Relaxed structures: Zn0.375Cd0.625Se0.875Te0.125/Zn0.1875Cd0.5Mg0.3125S0.875Se0.125 on InP(001)

Each layer is strained to the substrate's lattice, and an alloy is one quasirandom cell.

Bulk Zn0.375Cd0.625Se0.875Te0.125, strained in its (001) plane (10 Cd, 14 Se, 2 Te and 6 Zn atoms), relaxed in r2SCAN+rVV10:
32
Lattice="8.3226 0 0 0 8.3226 0 0 0 12.2672" pbc="T T T"
Zn 4.179 0.041 0.721
Zn 8.31 0.041 0.721
Cd 4.159 4.085 0.735
Zn 8.303 4.105 0.727
Se 2.08 0.018 2.051
Se 6.246 0.026 2.061
Se 6.357 4.149 2.189
Se 1.949 4.152 2.188
Cd 6.288 2.04 3.726
Cd 6.287 6.295 3.711
Cd 2.02 2.035 3.752
Cd 2.022 6.296 3.751
Se 4.172 2.083 5.255
Se 4.179 6.241 5.287
Se 8.293 1.965 5.409
Se 8.287 6.37 5.442
Cd 4.259 0.022 6.88
Zn 8.232 0.031 6.9
Cd 4.26 4.141 6.88
Cd 8.241 4.149 6.887
Te 1.986 0.084 8.466
Se 6.354 0.114 8.479
Te 2.094 4.083 8.601
Se 6.247 4.051 8.613
Zn 6.279 2.044 10.035
Cd 6.291 6.284 10.012
Zn 2.05 2.036 10.191
Cd 2.049 6.294 10.227
Se 4.196 1.949 11.431
Se 8.291 2.071 11.546
Se 4.227 6.342 11.647
Se 8.267 6.235 11.758

Bulk Zn0.1875Cd0.5Mg0.3125S0.875Se0.125, strained in its (001) plane (8 Cd, 5 Mg, 14 S, 2 Se and 3 Zn atoms), relaxed in r2SCAN+rVV10:
32
Lattice="8.3226 0 0 0 8.3226 0 0 0 11.0079" pbc="T T T"
Mg 4.167 0.059 0.743
Cd 4.198 4.092 0.704
Cd 8.291 4.099 0.742
Cd 8.277 0.06 0.782
S 2.137 0.148 2.09
S 2.096 4.024 2.147
S 6.152 0.071 2.182
S 6.231 4.073 2.236
Zn 2.104 2.062 3.448
Mg 6.166 6.244 3.407
Cd 2.162 6.267 3.399
Zn 6.217 2.057 3.464
S 0.008 2.005 4.625
S 4.151 2.068 4.7
Se 8.272 6.313 4.806
S 4.23 6.254 4.881
Mg 4.213 0.056 6.134
Cd 0.011 4.049 6.136
Mg 4.106 4.108 6.075
Mg 0.002 0.116 6.196
S 2.117 0.021 7.43
S 6.25 0.139 7.541
S 2.142 4.156 7.514
Se 6.156 4.043 7.614
Cd 2.102 2.063 8.943
Cd 2.1 6.276 8.924
Zn 6.22 2.001 8.969
Cd 6.234 6.325 8.954
S 8.207 2.063 10.225
S 4.276 1.998 10.281
S 0.014 6.255 10.39
S 4.155 6.31 10.446

A superlattice of the two layers (27 Cd, 7 Mg, 21 S, 25 Se, 2 Te and 14 Zn atoms), relaxed in r2SCAN:
96
Lattice="8.3226 0 0 0 8.3226 0 0 0 34.9323" pbc="T T T"
Zn 4.151 0.034 0.616
Zn 0.021 0.096 0.666
Zn 0.013 4.063 0.662
Cd 4.142 4.132 0.69
Se 2.092 0.017 2.016
Se 6.238 0.031 1.97
Se 6.366 4.152 2.111
Se 1.951 4.159 2.16
Cd 6.292 6.305 3.634
Cd 2.034 2.034 3.713
Cd 6.276 2.038 3.657
Cd 2.018 6.304 3.72
Se 4.182 2.08 5.223
Se 4.191 6.239 5.24
Se 8.286 1.966 5.352
Se 8.273 6.369 5.4
Cd 4.253 0.012 6.849
Cd 4.253 4.143 6.849
Zn 8.23 0.035 6.859
Cd 8.247 4.144 6.85
Te 1.978 0.087 8.438
Se 6.355 0.115 8.447
Se 6.248 4.046 8.581
Te 2.089 4.081 8.584
Zn 6.282 2.042 10.015
Cd 6.3 6.283 9.976
Zn 2.043 2.031 10.183
Cd 2.038 6.302 10.212
Se 4.2 1.938 11.41
Se 8.284 2.069 11.552
Se 4.232 6.352 11.613
Se 8.258 6.236 11.754
Zn 4.188 0.033 12.981
Zn 8.294 0.034 13.005
Cd 4.177 4.089 12.955
Zn 8.294 4.11 13.008
Se 2.087 0.012 14.313
Se 6.234 0.017 14.372
Se 1.979 4.155 14.42
Se 6.333 4.155 14.469
Cd 2.059 2.048 15.988
Cd 6.254 2.056 16.03
Cd 2.071 6.28 16.002
Cd 6.243 6.277 16.04
Se 4.147 2.027 17.588
Se 0.004 2.062 17.624
Se 0.006 6.25 17.664
Se 4.146 6.298 17.663
Mg 4.164 0.05 19.179
Cd 4.159 4.117 19.168
Cd 8.314 4.128 19.248
Cd 8.303 0.021 19.272
S 2.162 0.123 20.588
S 6.143 0.065 20.636
S 2.099 4.043 20.678
S 6.212 4.08 20.701
Zn 2.107 2.051 21.94
Zn 6.21 2.055 21.94
Mg 6.15 6.248 21.888
Cd 2.157 6.275 21.944
S -0.001 1.998 23.118
S 4.155 2.061 23.203
Se 8.244 6.324 23.311
S 4.242 6.261 23.395
Mg 4.188 0.056 24.65
Cd 0.013 4.05 24.63
Mg 4.121 4.113 24.569
Mg 8.301 0.126 24.71
S 2.097 0.015 25.942
S 2.153 4.153 26.005
S 6.229 0.132 26.051
Se 6.157 4.04 26.114
Cd 2.114 2.065 27.45
Cd 2.109 6.264 27.439
Zn 6.216 2 27.473
Cd 6.221 6.317 27.472
S 8.209 2.07 28.723
S 4.282 1.992 28.809
S 0.012 6.234 28.896
S 4.155 6.312 28.986
Mg 4.193 0.065 30.301
Cd 8.29 0.056 30.268
Cd 4.205 4.084 30.254
Cd 8.276 4.086 30.279
S 2.124 0.159 31.611
S 6.199 0.081 31.72
S 2.087 4.004 31.678
S 6.231 4.074 31.806
Cd 2.119 6.265 32.894
Zn 6.253 2.05 33.039
Zn 2.074 2.055 32.998
Mg 6.195 6.267 32.955
S 4.148 1.983 34.22
S 0.017 2.074 34.272
S 4.202 6.351 34.332
Se 8.291 6.245 34.388
